Relaxed structures from a DFT study of these cases:
- MoO2Br2 adsorbed on β-Si3N4(0001) with 6.0 OH and 6.0 NH per nm²
- the reaction O-H* + MoO2Br2 → O-MoO2Br* + HBr on β-Si3N4(0001) with 6.0 OH and 6.0 NH per nm²
- the reaction O-H* + MoO2Br2 → O-MoOBr2(OH)* on β-Si3N4(0001) with 6.0 OH and 6.0 NH per nm²
- the reaction MoO2Br2 → MoO2Br2(HO)* (in which the surface's Si-O bond parts, with what it took from the surface in brackets) on β-Si3N4(0001) with 6.0 OH and 6.0 NH per nm²

They can include metastable forms and reference structures, such as a clean host or a free molecule. Learned potentials proposed many of the starting structures, and made any amorphous part.

A slab (Br2H36MoN60O11Si45), relaxed in r2SCAN+rVV10 with the first 60 atoms held:
155
Lattice="13.1581 0 0 -6.5791 11.3953 0 0 0 27.5" pbc="T T F"
H 10.907 0.976 6
H 6.859 1.361 6
H 1.971 1.461 6
H 4.328 4.775 6
H 0.28 5.159 6
H 8.55 5.26 6
H -2.251 8.573 6
H 6.859 8.958 6
H 1.971 9.058 6
H 4.546 1.866 6.36
H -0.657 2.727 6.36
H 9.268 3.005 6.359
H -2.033 5.664 6.36
H 5.922 6.525 6.36
H 2.69 6.803 6.359
H 4.546 9.463 6.36
H -0.657 10.323 6.36
H -3.89 10.602 6.359
N 8.772 0 7.197
Si 10.487 0.212 7.197
Si 7.731 1.378 7.197
Si 1.52 2.207 7.197
N -0.203 2.392 7.197
N 4.609 2.426 7.197
N 8.752 2.779 7.197
N 2.193 3.798 7.197
Si 3.908 4.011 7.197
Si 1.152 5.177 7.197
Si 8.099 6.006 7.197
N -1.97 6.225 7.197
N 6.376 6.19 7.197
N 2.173 6.577 7.197
N -4.386 7.597 7.197
Si -2.672 7.809 7.197
Si 7.731 8.975 7.197
Si 1.52 9.804 7.197
N -0.203 9.989 7.197
N 4.609 10.023 7.197
N -4.406 10.375 7.197
N 4.386 0 8.649
N 10.985 1.02 8.649
N 1.97 1.372 8.649
N 6.782 1.406 8.649
Si 5.059 1.591 8.649
Si -1.152 2.42 8.649
Si 9.251 3.586 8.649
N -2.193 3.798 8.649
N 4.406 4.818 8.649
N 0.203 5.205 8.649
N 8.549 5.171 8.649
Si -1.52 5.39 8.649
Si 5.427 6.218 8.649
Si 2.672 7.384 8.649
N 4.386 7.597 8.649
N -2.173 8.617 8.649
N 1.97 8.969 8.649
N 6.782 9.003 8.649
Si 5.059 9.188 8.649
Si -1.152 10.017 8.649
Si -3.908 11.183 8.649
N 8.773 0.004 10.116
Si 10.492 0.2 10.098
Si 7.737 1.39 10.102
Si 1.505 2.21 10.098
N -0.22 2.4 10.099
N 4.615 2.406 10.103
N 8.768 2.79 10.099
N 2.192 3.798 10.117
Si 3.913 3.993 10.098
Si 1.161 5.19 10.098
Si 8.081 6.006 10.095
N -1.967 6.211 10.101
N 6.357 6.189 10.1
N 2.184 6.591 10.1
N 8.768 7.594 10.121
Si -2.67 7.8 10.1
Si 7.738 8.987 10.097
Si 1.51 9.808 10.097
N -0.219 9.991 10.1
N 4.617 10.008 10.099
N -4.396 10.387 10.098
N 10.998 0.998 11.548
N 1.939 1.375 11.548
N 4.41 4.789 11.55
N 0.22 5.226 11.549
N 8.522 5.167 11.549
N 1.98 8.991 11.539
N 6.796 9.019 11.547
N 6.802 1.435 11.557
Si 5.08 1.583 11.571
Si -1.161 2.407 11.563
Si 9.252 3.597 11.558
Si -1.498 5.393 11.565
Si 5.406 6.198 11.561
Si 2.663 7.409 11.561
N -2.188 8.605 11.554
Si 5.075 9.179 11.56
Si -1.157 10.002 11.568
Si -3.914 11.201 11.56
N -2.189 3.804 11.664
N 4.386 7.592 11.659
N -2.196 11.393 11.658
N -0.137 9.986 12.926
Si 10.481 0.216 13.014
Si 7.725 1.351 13.033
Si 1.536 2.217 13.015
N -0.168 2.421 12.972
N 4.569 2.446 12.974
N 8.765 2.741 12.979
Si 3.885 4.018 13.017
Si 1.152 5.161 13.015
Si 8.098 6.022 12.99
N 6.405 6.209 12.96
N -2.011 6.256 12.97
N 2.171 6.538 12.964
Si -2.692 7.83 13.013
Si 7.722 8.955 13.014
Si 1.544 9.82 13.01
N 4.576 10.035 12.968
N -4.409 10.328 12.963
N 8.786 0.007 13.141
N 2.188 3.798 13.136
N 8.762 7.586 13.149
H 4.125 1.824 13.649
H 9.555 2.608 13.615
H -0.474 3.133 13.635
H -2.432 5.626 13.65
H 2.929 6.469 13.642
H 4.105 9.417 13.63
H -3.638 10.246 13.625
H 6.08 6.879 13.654
H -0.614 10.175 13.799
H 8.492 4.151 14.063
H 1.86 0.44 14.249
H 11.87 1.395 14.225
O 10.959 1.069 14.318
O 2.056 1.387 14.32
H 6.045 1.991 14.28
O 4.306 4.884 14.335
O 0.179 5.117 14.326
O 8.593 5.113 14.29
H -0.518 5.789 14.292
H 1.83 8.069 14.295
O -2.221 8.762 14.277
O 6.757 8.919 14.329
O 2.073 9.006 14.324
H 6.027 9.556 14.262
O 6.782 1.367 14.356
H 5.24 5.13 14.376
H -2.493 8.379 15.125
O -3.183 6.83 15.994
Br 10.076 3.406 16.369
Br 6.656 5.979 16.616
Mo 9.052 5.58 16.671
O 9.282 5.752 18.317

A slab (Br2H36MoN60O11Si45), relaxed in r2SCAN+rVV10 with the first 60 atoms held:
155
Lattice="13.1581 0 0 -6.5791 11.3953 0 0 0 27.5" pbc="T T F"
H 10.907 0.976 6
H 6.859 1.361 6
H 1.971 1.461 6
H 4.328 4.775 6
H 0.28 5.159 6
H 8.55 5.26 6
H -2.251 8.573 6
H 6.859 8.958 6
H 1.971 9.058 6
H 4.546 1.866 6.36
H -0.657 2.727 6.36
H 9.268 3.005 6.359
H -2.033 5.664 6.36
H 5.922 6.525 6.36
H 2.69 6.803 6.359
H 4.546 9.463 6.36
H -0.657 10.323 6.36
H -3.89 10.602 6.359
N 8.772 0 7.197
Si 10.487 0.212 7.197
Si 7.731 1.378 7.197
Si 1.52 2.207 7.197
N -0.203 2.392 7.197
N 4.609 2.426 7.197
N 8.752 2.779 7.197
N 2.193 3.798 7.197
Si 3.908 4.011 7.197
Si 1.152 5.177 7.197
Si 8.099 6.006 7.197
N -1.97 6.225 7.197
N 6.376 6.19 7.197
N 2.173 6.577 7.197
N -4.386 7.597 7.197
Si -2.672 7.809 7.197
Si 7.731 8.975 7.197
Si 1.52 9.804 7.197
N -0.203 9.989 7.197
N 4.609 10.023 7.197
N -4.406 10.375 7.197
N 4.386 0 8.649
N 10.985 1.02 8.649
N 1.97 1.372 8.649
N 6.782 1.406 8.649
Si 5.059 1.591 8.649
Si -1.152 2.42 8.649
Si 9.251 3.586 8.649
N -2.193 3.798 8.649
N 4.406 4.818 8.649
N 0.203 5.205 8.649
N 8.549 5.171 8.649
Si -1.52 5.39 8.649
Si 5.427 6.218 8.649
Si 2.672 7.384 8.649
N 4.386 7.597 8.649
N -2.173 8.617 8.649
N 1.97 8.969 8.649
N 6.782 9.003 8.649
Si 5.059 9.188 8.649
Si -1.152 10.017 8.649
Si -3.908 11.183 8.649
N 8.771 0.002 10.109
Si 10.489 0.199 10.097
Si 7.739 1.39 10.1
Si 1.507 2.215 10.09
N -0.219 2.394 10.102
N 4.614 2.409 10.101
N 8.765 2.791 10.099
N 2.192 3.803 10.122
Si 3.915 3.997 10.097
Si 1.159 5.195 10.1
Si 8.083 6.005 10.099
N -1.965 6.208 10.103
N 6.357 6.192 10.1
N 2.186 6.591 10.1
N 8.771 7.594 10.119
Si -2.668 7.797 10.101
Si 7.737 8.983 10.096
Si 1.507 9.807 10.097
N -0.22 9.989 10.103
N 4.618 10.009 10.1
N -4.402 10.39 10.095
N 10.985 0.998 11.548
N 1.97 1.39 11.542
N 4.413 4.796 11.548
N 1.978 8.987 11.538
N 6.794 9.001 11.542
N 6.799 1.423 11.551
Si 5.082 1.578 11.562
Si -1.17 2.399 11.562
Si 9.242 3.598 11.566
N 0.219 5.228 11.553
N 8.519 5.17 11.551
Si -1.503 5.389 11.569
Si 5.413 6.207 11.562
Si 2.666 7.41 11.562
N -2.183 8.598 11.555
Si 5.077 9.187 11.565
Si -1.161 9.996 11.572
Si -3.911 11.196 11.555
N -2.193 3.798 11.67
N 4.387 7.598 11.668
N -2.195 11.392 11.657
N -0.152 2.407 12.947
N -0.145 9.965 12.933
N -4.43 10.325 12.924
Si 10.471 0.226 13.019
Si 7.722 1.342 13.024
Si 1.531 2.243 12.966
N 4.572 2.455 12.955
N 8.752 2.726 12.969
Si 3.899 4.027 13.015
Si 1.145 5.167 13.022
Si 8.11 6.007 13.017
N 6.405 6.212 12.975
N -2.014 6.254 12.974
N 2.174 6.534 12.963
Si -2.7 7.83 13.016
Si 7.725 8.956 13.006
Si 1.539 9.812 13.009
N 4.589 10.052 12.977
N 2.197 11.391 13.121
N 2.198 3.805 13.156
N 8.76 7.588 13.153
H 9.521 2.638 13.633
H -2.476 5.628 13.633
H 2.931 6.47 13.643
H 6.11 6.942 13.624
H 4.126 9.431 13.641
H 4.272 1.835 13.7
H -0.532 2.969 13.703
H -3.804 10.438 13.713
H -0.624 10.142 13.808
H 8.46 4.221 14.226
H 5.271 5.226 14.212
O 10.881 1.096 14.335
O 2.002 1.375 14.311
O 4.364 4.891 14.32
O 0.18 5.129 14.336
O 8.632 5.173 14.321
H -0.542 5.774 14.268
H 1.826 8.068 14.304
O -2.2 8.705 14.314
O 6.766 8.919 14.33
O 2.075 9.003 14.326
H 6.07 9.593 14.281
O 6.792 1.336 14.363
H 6.149 2.053 14.393
H 11.815 1.08 14.604
H -2.8 8.709 15.067
O 0.062 0.728 15.773
O -3.909 10.687 15.957
Mo 1.974 0.807 16.061
H 12.702 0.565 16.57
Br 3.755 2.359 16.645
Br 1.29 0.792 18.447

A slab (Br2H36MoN60O11Si45), relaxed in r2SCAN+rVV10 with the first 60 atoms held:
155
Lattice="13.1581 0 0 -6.5791 11.3953 0 0 0 27.5" pbc="T T F"
H 10.907 0.976 6
H 6.859 1.361 6
H 1.971 1.461 6
H 4.328 4.775 6
H 0.28 5.159 6
H 8.55 5.26 6
H -2.251 8.573 6
H 6.859 8.958 6
H 1.971 9.058 6
H 4.546 1.866 6.36
H -0.657 2.727 6.36
H 9.268 3.005 6.359
H -2.033 5.664 6.36
H 5.922 6.525 6.36
H 2.69 6.803 6.359
H 4.546 9.463 6.36
H -0.657 10.323 6.36
H -3.89 10.602 6.359
N 8.772 0 7.197
Si 10.487 0.212 7.197
Si 7.731 1.378 7.197
Si 1.52 2.207 7.197
N -0.203 2.392 7.197
N 4.609 2.426 7.197
N 8.752 2.779 7.197
N 2.193 3.798 7.197
Si 3.908 4.011 7.197
Si 1.152 5.177 7.197
Si 8.099 6.006 7.197
N -1.97 6.225 7.197
N 6.376 6.19 7.197
N 2.173 6.577 7.197
N -4.386 7.597 7.197
Si -2.672 7.809 7.197
Si 7.731 8.975 7.197
Si 1.52 9.804 7.197
N -0.203 9.989 7.197
N 4.609 10.023 7.197
N -4.406 10.375 7.197
N 4.386 0 8.649
N 10.985 1.02 8.649
N 1.97 1.372 8.649
N 6.782 1.406 8.649
Si 5.059 1.591 8.649
Si -1.152 2.42 8.649
Si 9.251 3.586 8.649
N -2.193 3.798 8.649
N 4.406 4.818 8.649
N 0.203 5.205 8.649
N 8.549 5.171 8.649
Si -1.52 5.39 8.649
Si 5.427 6.218 8.649
Si 2.672 7.384 8.649
N 4.386 7.597 8.649
N -2.173 8.617 8.649
N 1.97 8.969 8.649
N 6.782 9.003 8.649
Si 5.059 9.188 8.649
Si -1.152 10.017 8.649
Si -3.908 11.183 8.649
N 8.773 0.004 10.116
Si 10.493 0.2 10.098
Si 7.737 1.39 10.102
Si 1.505 2.21 10.098
N -0.221 2.4 10.099
N 4.615 2.406 10.103
N 8.767 2.79 10.099
N 2.192 3.798 10.116
Si 3.913 3.993 10.098
Si 1.162 5.19 10.098
Si 8.081 6.006 10.095
N -1.967 6.211 10.102
N 6.357 6.19 10.101
N 2.184 6.591 10.099
N 8.768 7.594 10.121
Si -2.67 7.8 10.1
Si 7.738 8.987 10.097
Si 1.51 9.808 10.097
N -0.218 9.991 10.1
N 4.617 10.008 10.099
N -4.396 10.387 10.098
N 10.999 0.998 11.548
N 1.939 1.375 11.549
N 4.41 4.789 11.55
N 0.22 5.227 11.549
N 8.522 5.167 11.549
N 1.98 8.991 11.539
N 6.796 9.019 11.547
N 6.802 1.435 11.557
Si 5.08 1.583 11.571
Si -1.161 2.408 11.563
Si 9.252 3.597 11.559
Si -1.497 5.393 11.565
Si 5.406 6.198 11.561
Si 2.664 7.409 11.561
N -2.187 8.605 11.553
Si 5.075 9.179 11.56
Si -1.157 10.002 11.568
Si -3.914 11.201 11.56
N -2.19 3.804 11.664
N 4.386 7.592 11.659
N -2.196 11.393 11.659
N -0.137 9.985 12.926
Si 10.481 0.215 13.015
Si 7.725 1.352 13.034
Si 1.535 2.217 13.015
N -0.169 2.421 12.972
N 4.569 2.447 12.974
N 8.765 2.742 12.981
Si 3.885 4.018 13.017
Si 1.153 5.162 13.015
Si 8.098 6.024 12.989
N 6.405 6.208 12.961
N -2.012 6.255 12.972
N 2.172 6.538 12.964
Si -2.691 7.83 13.012
Si 7.721 8.954 13.014
Si 1.544 9.82 13.011
N 4.576 10.034 12.969
N -4.411 10.329 12.964
N 8.786 0.007 13.141
N 2.187 3.798 13.135
N 8.762 7.587 13.145
H 4.125 1.825 13.649
H 9.556 2.608 13.615
H -0.474 3.136 13.635
H -2.437 5.623 13.647
H 2.93 6.468 13.642
H 4.105 9.417 13.63
H -3.639 10.246 13.625
H 6.08 6.88 13.654
H -0.614 10.175 13.8
H 8.497 4.155 14.065
H 1.86 0.44 14.249
H 11.872 1.397 14.218
O 10.962 1.069 14.318
O 2.056 1.387 14.32
H 6.046 1.992 14.281
O 4.304 4.885 14.334
O 0.178 5.119 14.324
O 8.598 5.118 14.291
H -0.524 5.785 14.282
H 1.831 8.068 14.294
O -2.222 8.762 14.278
O 6.758 8.913 14.33
O 2.073 9.005 14.324
H 6.028 9.55 14.269
O 6.782 1.367 14.357
H 5.239 5.129 14.376
H -2.524 8.394 15.123
O -3.277 6.905 16.015
Br 10.241 3.495 16.308
Br 6.639 5.821 16.645
Mo 9.055 5.579 16.671
O 9.29 5.726 18.318

A slab (Br2H36MoN60O11Si45), relaxed in r2SCAN+rVV10 with the first 60 atoms held:
155
Lattice="13.1581 0 0 -6.5791 11.3953 0 0 0 27.5" pbc="T T F"
H 10.907 0.976 6
H 6.859 1.361 6
H 1.971 1.461 6
H 4.328 4.775 6
H 0.28 5.159 6
H 8.55 5.26 6
H -2.251 8.573 6
H 6.859 8.958 6
H 1.971 9.058 6
H 4.546 1.866 6.36
H -0.657 2.727 6.36
H 9.268 3.005 6.359
H -2.033 5.664 6.36
H 5.922 6.525 6.36
H 2.69 6.803 6.359
H 4.546 9.463 6.36
H -0.657 10.323 6.36
H -3.89 10.602 6.359
N 8.772 0 7.197
Si 10.487 0.212 7.197
Si 7.731 1.378 7.197
Si 1.52 2.207 7.197
N -0.203 2.392 7.197
N 4.609 2.426 7.197
N 8.752 2.779 7.197
N 2.193 3.798 7.197
Si 3.908 4.011 7.197
Si 1.152 5.177 7.197
Si 8.099 6.006 7.197
N -1.97 6.225 7.197
N 6.376 6.19 7.197
N 2.173 6.577 7.197
N -4.386 7.597 7.197
Si -2.672 7.809 7.197
Si 7.731 8.975 7.197
Si 1.52 9.804 7.197
N -0.203 9.989 7.197
N 4.609 10.023 7.197
N -4.406 10.375 7.197
N 4.386 0 8.649
N 10.985 1.02 8.649
N 1.97 1.372 8.649
N 6.782 1.406 8.649
Si 5.059 1.591 8.649
Si -1.152 2.42 8.649
Si 9.251 3.586 8.649
N -2.193 3.798 8.649
N 4.406 4.818 8.649
N 0.203 5.205 8.649
N 8.549 5.171 8.649
Si -1.52 5.39 8.649
Si 5.427 6.218 8.649
Si 2.672 7.384 8.649
N 4.386 7.597 8.649
N -2.173 8.617 8.649
N 1.97 8.969 8.649
N 6.782 9.003 8.649
Si 5.059 9.188 8.649
Si -1.152 10.017 8.649
Si -3.908 11.183 8.649
N 8.772 0.002 10.114
Si 10.492 0.2 10.097
Si 7.74 1.391 10.097
Si 1.505 2.209 10.099
N -0.22 2.397 10.099
N 4.613 2.407 10.101
N 8.763 2.792 10.1
N 2.195 3.798 10.123
Si 3.915 3.996 10.099
Si 1.16 5.187 10.098
Si 8.083 6.008 10.098
N -1.966 6.206 10.1
N 6.357 6.197 10.101
N 2.184 6.589 10.098
N -4.386 7.596 10.119
Si -2.665 7.795 10.098
Si 7.74 8.987 10.098
Si 1.507 9.808 10.1
N -0.22 9.992 10.102
N 4.614 10.007 10.099
N -4.392 10.387 10.099
N 10.995 0.997 11.546
N 1.945 1.374 11.549
N 6.797 1.427 11.547
N 0.216 5.206 11.545
N 8.517 5.173 11.55
N -2.165 8.589 11.55
N 6.798 9.022 11.548
Si 5.078 1.583 11.563
Si -1.166 2.406 11.562
Si 9.24 3.604 11.566
N 4.42 4.791 11.555
Si -1.501 5.382 11.564
Si 5.41 6.211 11.562
Si 2.659 7.404 11.563
N 1.952 8.981 11.551
Si 5.076 9.187 11.564
Si -1.16 9.995 11.569
Si -3.91 11.199 11.562
N 10.961 3.797 11.664
N 4.383 7.6 11.662
N -2.189 11.39 11.666
N 2.151 6.527 12.937
Si 10.467 0.226 13.012
Si 7.728 1.357 13.013
Si 1.534 2.21 13.018
N -0.167 2.419 12.967
N 4.56 2.439 12.967
N 8.748 2.737 12.972
Si 3.883 4.014 13.012
Si 1.146 5.155 13.015
Si 8.115 6.013 13.018
N -2.012 6.243 12.967
N 6.405 6.217 12.975
Si -2.692 7.815 13.015
Si 7.73 8.957 13.014
Si 1.543 9.809 13.024
N -0.164 9.996 12.98
N 4.573 10.048 12.97
N -4.397 10.327 12.967
N 8.77 0.003 13.122
N 8.767 7.595 13.141
N 2.193 3.794 13.163
H 4.105 1.818 13.635
H 9.517 2.645 13.636
H -0.474 3.128 13.633
H -2.461 5.621 13.639
H 6.117 6.947 13.629
H 4.114 9.43 13.64
H -3.627 10.23 13.629
H -0.467 10.71 13.643
H 2.788 6.598 13.726
H 5.327 5.234 14.109
H 1.857 0.406 14.208
O 10.912 1.098 14.318
O 6.749 1.306 14.319
O 2.043 1.355 14.311
H 11.834 1.396 14.265
H 6.03 1.955 14.27
H 8.444 4.241 14.264
O 4.436 4.868 14.312
O 0.172 5.097 14.324
O 8.646 5.188 14.32
H -0.535 5.759 14.289
O -2.243 8.685 14.321
O 6.753 8.922 14.319
H -1.325 8.992 14.254
H 6.026 9.562 14.253
O 2.118 9.07 14.356
H 1.862 8.174 14.6
O 2.744 6.574 15.775
Br 6.086 6.238 16.6
Br 3.145 3.27 16.741
Mo 3.758 5.597 16.72
O 3.398 6.036 18.29

A slab (Br2H36MoN60O11Si45), relaxed in r2SCAN+rVV10 with the first 60 atoms held:
155
Lattice="13.1581 0 0 -6.5791 11.3953 0 0 0 27.5" pbc="T T F"
H 10.907 0.976 6
H 6.859 1.361 6
H 1.971 1.461 6
H 4.328 4.775 6
H 0.28 5.159 6
H 8.55 5.26 6
H -2.251 8.573 6
H 6.859 8.958 6
H 1.971 9.058 6
H 4.546 1.866 6.36
H -0.657 2.727 6.36
H 9.268 3.005 6.359
H -2.033 5.664 6.36
H 5.922 6.525 6.36
H 2.69 6.803 6.359
H 4.546 9.463 6.36
H -0.657 10.323 6.36
H -3.89 10.602 6.359
N 8.772 0 7.197
Si 10.487 0.212 7.197
Si 7.731 1.378 7.197
Si 1.52 2.207 7.197
N -0.203 2.392 7.197
N 4.609 2.426 7.197
N 8.752 2.779 7.197
N 2.193 3.798 7.197
Si 3.908 4.011 7.197
Si 1.152 5.177 7.197
Si 8.099 6.006 7.197
N -1.97 6.225 7.197
N 6.376 6.19 7.197
N 2.173 6.577 7.197
N -4.386 7.597 7.197
Si -2.672 7.809 7.197
Si 7.731 8.975 7.197
Si 1.52 9.804 7.197
N -0.203 9.989 7.197
N 4.609 10.023 7.197
N -4.406 10.375 7.197
N 4.386 0 8.649
N 10.985 1.02 8.649
N 1.97 1.372 8.649
N 6.782 1.406 8.649
Si 5.059 1.591 8.649
Si -1.152 2.42 8.649
Si 9.251 3.586 8.649
N -2.193 3.798 8.649
N 4.406 4.818 8.649
N 0.203 5.205 8.649
N 8.549 5.171 8.649
Si -1.52 5.39 8.649
Si 5.427 6.218 8.649
Si 2.672 7.384 8.649
N 4.386 7.597 8.649
N -2.173 8.617 8.649
N 1.97 8.969 8.649
N 6.782 9.003 8.649
Si 5.059 9.188 8.649
Si -1.152 10.017 8.649
Si -3.908 11.183 8.649
N 8.771 0 10.118
Si 10.492 0.197 10.097
Si 7.738 1.39 10.1
Si 1.505 2.21 10.1
N -0.22 2.398 10.097
N 4.615 2.408 10.102
N 8.761 2.792 10.099
N 2.194 3.799 10.119
Si 3.915 3.996 10.1
Si 1.162 5.189 10.098
Si 8.082 6.009 10.099
N -1.966 6.209 10.097
N 6.357 6.195 10.101
N 2.188 6.59 10.1
N -4.386 7.598 10.123
Si -2.665 7.796 10.099
Si 7.74 8.989 10.098
Si 1.504 9.806 10.098
N -0.221 9.992 10.1
N 4.614 10.004 10.1
N -4.394 10.39 10.101
N 10.997 0.993 11.546
N 0.22 5.231 11.548
N 1.942 8.973 11.549
N 1.938 1.378 11.554
N 6.801 1.427 11.556
Si 5.078 1.587 11.569
Si -1.169 2.407 11.556
Si 9.243 3.608 11.559
N 10.962 3.799 11.648
N 4.416 4.787 11.554
N 8.52 5.178 11.551
Si -1.5 5.382 11.556
Si 5.413 6.199 11.566
Si 2.666 7.403 11.563
N -2.161 8.588 11.555
N 6.803 9.025 11.551
Si 5.082 9.182 11.563
Si -1.166 10.004 11.562
Si -3.915 11.205 11.564
N 4.385 -0.001 11.651
N 4.388 7.595 11.663
Si 10.474 0.223 13.014
Si 7.739 1.366 13.02
Si 1.522 2.222 13.02
N -0.178 2.435 12.959
N 4.564 2.435 12.975
N 8.766 2.738 12.966
Si 3.888 4.009 13.022
Si 1.151 5.16 13.017
Si 8.115 6.016 13.021
N -2.025 6.227 12.96
N 6.413 6.219 12.971
N 2.182 6.532 12.97
Si -2.687 7.806 13.016
Si 7.734 8.96 13.02
Si 1.539 9.819 13.014
N -0.168 10.017 12.973
N 4.569 10.039 12.969
N -4.398 10.332 12.969
N 8.777 0.002 13.138
N 2.189 3.8 13.144
N -4.383 7.599 13.165
H 9.536 2.65 13.629
H -0.488 3.142 13.625
H -2.482 5.603 13.625
H 2.956 6.431 13.627
H 6.103 6.929 13.634
H 4.092 9.42 13.625
H -3.637 10.301 13.647
H -0.487 10.728 13.635
H 4.153 1.803 13.664
H -1.239 8.971 14.118
H -0.556 5.769 14.249
H 1.887 8.033 14.231
H 6 9.552 14.213
H 1.836 0.451 14.273
O 10.93 1.09 14.319
O 6.8 1.329 14.348
O 1.989 1.405 14.346
H 11.847 1.401 14.25
H 6.039 1.926 14.31
H 8.445 4.237 14.256
O 4.341 4.886 14.323
O 0.169 5.129 14.32
H 5.261 5.186 14.26
O 8.637 5.186 14.325
O -2.139 8.636 14.318
O 6.733 8.919 14.309
O 2.078 8.982 14.308
O -2.213 11.38 15.046
Mo -2.228 10.591 16.545
Br -4.264 9.378 16.844
Br -0.193 9.38 16.892
O 4.345 0.403 17.699

A slab (Br2H36MoN60O11Si45), relaxed in r2SCAN+rVV10 with the first 60 atoms held:
155
Lattice="13.1581 0 0 -6.5791 11.3953 0 0 0 27.5" pbc="T T F"
H 10.907 0.976 6
H 6.859 1.361 6
H 1.971 1.461 6
H 4.328 4.775 6
H 0.28 5.159 6
H 8.55 5.26 6
H -2.251 8.573 6
H 6.859 8.958 6
H 1.971 9.058 6
H 4.546 1.866 6.36
H -0.657 2.727 6.36
H 9.268 3.005 6.359
H -2.033 5.664 6.36
H 5.922 6.525 6.36
H 2.69 6.803 6.359
H 4.546 9.463 6.36
H -0.657 10.323 6.36
H -3.89 10.602 6.359
N 8.772 0 7.197
Si 10.487 0.212 7.197
Si 7.731 1.378 7.197
Si 1.52 2.207 7.197
N -0.203 2.392 7.197
N 4.609 2.426 7.197
N 8.752 2.779 7.197
N 2.193 3.798 7.197
Si 3.908 4.011 7.197
Si 1.152 5.177 7.197
Si 8.099 6.006 7.197
N -1.97 6.225 7.197
N 6.376 6.19 7.197
N 2.173 6.577 7.197
N -4.386 7.597 7.197
Si -2.672 7.809 7.197
Si 7.731 8.975 7.197
Si 1.52 9.804 7.197
N -0.203 9.989 7.197
N 4.609 10.023 7.197
N -4.406 10.375 7.197
N 4.386 0 8.649
N 10.985 1.02 8.649
N 1.97 1.372 8.649
N 6.782 1.406 8.649
Si 5.059 1.591 8.649
Si -1.152 2.42 8.649
Si 9.251 3.586 8.649
N -2.193 3.798 8.649
N 4.406 4.818 8.649
N 0.203 5.205 8.649
N 8.549 5.171 8.649
Si -1.52 5.39 8.649
Si 5.427 6.218 8.649
Si 2.672 7.384 8.649
N 4.386 7.597 8.649
N -2.173 8.617 8.649
N 1.97 8.969 8.649
N 6.782 9.003 8.649
Si 5.059 9.188 8.649
Si -1.152 10.017 8.649
Si -3.908 11.183 8.649
Si 10.488 0.202 10.097
Si 7.739 1.391 10.098
Si 1.504 2.21 10.098
N -0.221 2.395 10.1
N 4.611 2.408 10.099
N 8.761 2.794 10.099
N 2.193 3.798 10.117
Si 3.913 3.997 10.098
Si 1.164 5.191 10.098
Si 8.085 6.006 10.097
N -1.96 6.209 10.1
N 6.36 6.193 10.098
N 2.188 6.592 10.102
N -4.382 7.595 10.121
Si -2.663 7.794 10.095
Si 7.738 8.982 10.101
Si 1.506 9.804 10.102
N -0.221 9.997 10.099
N 4.615 10.009 10.1
N -4.396 10.386 10.102
N 2.189 11.394 10.116
N 10.961 1.018 11.539
N 1.942 1.376 11.549
N 6.795 1.429 11.548
N 4.418 4.791 11.548
N 0.226 5.223 11.549
N 8.528 5.175 11.547
N -2.157 8.595 11.549
Si 5.074 1.589 11.563
Si -1.169 2.401 11.562
Si 9.25 3.604 11.56
Si -1.491 5.381 11.56
Si 5.414 6.204 11.56
Si 2.668 7.407 11.571
N 1.936 8.972 11.557
N 6.8 8.996 11.554
Si 5.075 9.191 11.568
Si -1.162 10.013 11.558
Si -3.922 11.201 11.565
N 4.379 0.001 11.665
N -2.189 3.801 11.659
N 4.389 7.596 11.658
N 4.578 10.082 12.926
Si 10.461 0.225 13.011
Si 7.731 1.372 13.014
Si 1.533 2.216 13.015
N -0.169 2.41 12.964
N 4.566 2.443 12.971
N 8.759 2.743 12.968
Si 3.89 4.021 13.015
Si 1.155 5.155 13.017
Si 8.121 6.009 13.015
N -2.001 6.241 12.96
N 6.418 6.214 12.963
N 2.174 6.533 12.973
Si -2.685 7.801 12.991
Si 7.723 8.948 13.013
Si 1.546 9.813 13.033
N -0.177 10.019 12.979
N -4.412 10.324 12.97
N 8.758 0.008 13.141
N 2.195 3.795 13.137
N -4.371 7.593 13.151
H 4.103 1.822 13.635
H 9.53 2.645 13.629
H -0.488 3.1 13.643
H 2.934 6.462 13.65
H 6.102 6.92 13.626
H -0.457 10.768 13.615
H -2.421 5.623 13.652
H -3.658 10.276 13.651
H 4.652 9.574 13.799
H -1.26 9.078 14.064
H 6.017 1.987 14.229
H 1.822 0.457 14.295
O 10.901 1.091 14.324
H 11.835 1.347 14.297
O 2.058 1.395 14.326
O 6.753 1.359 14.319
H 8.446 4.238 14.259
O 4.349 4.886 14.32
O 0.193 5.089 14.334
H 5.269 5.187 14.251
O 8.632 5.188 14.328
H 1.825 8.041 14.287
O -2.144 8.685 14.29
O 6.68 8.891 14.278
H -0.493 5.77 14.363
O 2.004 8.99 14.357
H 7.148 8.857 15.127
O -4.313 9.061 15.994
Br -1.352 10.781 16.399
Br -1.969 6.555 16.601
Mo -2.777 8.843 16.678
O -3.046 8.944 18.324
